Relaxed surfaces of RbCu4P2 (R-3m)

Miller indices refer to the conventional cell with roughly a = 4.0 Å, c = 26.7 Å. A slab's termination, or an adsorbate's site, needn't be the most stable one. Unless it was free, the lattice is the bulk crystal's, which may come from another functional.

A (0001) slab (16 Cu, 8 P and 4 Rb atoms), relaxed in r2SCAN:
28
Lattice="3.9642 0 0 0 6.8662 0 0 0 33.6285" pbc="T T F"
Rb 0 0.018 8.211
P 0 2.305 10.551
P 1.982 5.719 10.59
Cu 0 4.568 10.733
Cu 1.982 1.163 10.866
Cu 1.982 3.468 11.798
Cu 0 6.835 11.828
Cu 0 2.286 12.92
Cu 1.982 5.724 12.989
Cu 1.982 1.152 13.951
Cu 0 4.57 13.972
P 1.982 3.435 14.19
P 0 6.864 14.203
Rb 0 2.288 16.807
Rb 1.982 5.722 16.821
P 1.982 1.146 19.426
P 0 4.575 19.438
Cu 1.982 3.44 19.656
Cu 0 6.859 19.677
Cu 0 2.286 20.639
Cu 1.982 5.725 20.709
Cu 1.982 1.175 21.801
Cu 0 4.543 21.831
Cu 0 6.847 22.763
Cu 1.982 3.443 22.896
P 0 2.292 23.039
P 1.982 5.705 23.078
Rb 1.982 1.126 25.418

A (0001) slab with Rb beyond the crystal's formula (8 Cu, 4 P and 3 Rb atoms), relaxed in r2SCAN:
15
Lattice="3.9642 0 0 -1.9821 3.4331 0 0 0 33.6285" pbc="T T F"
Rb 0 0 8.164
P 0 2.289 10.569
Cu 1.982 1.144 10.829
Cu 0 0 11.826
Cu 0 2.289 12.97
Cu 1.982 1.144 13.98
P 0 0 14.192
Rb 0 2.289 16.814
P 1.982 1.144 19.436
Cu 0 0 19.649
Cu 0 2.289 20.658
Cu 1.982 1.144 21.802
Cu 0 0 22.799
P 0 2.289 23.06
Rb 1.982 1.144 25.464
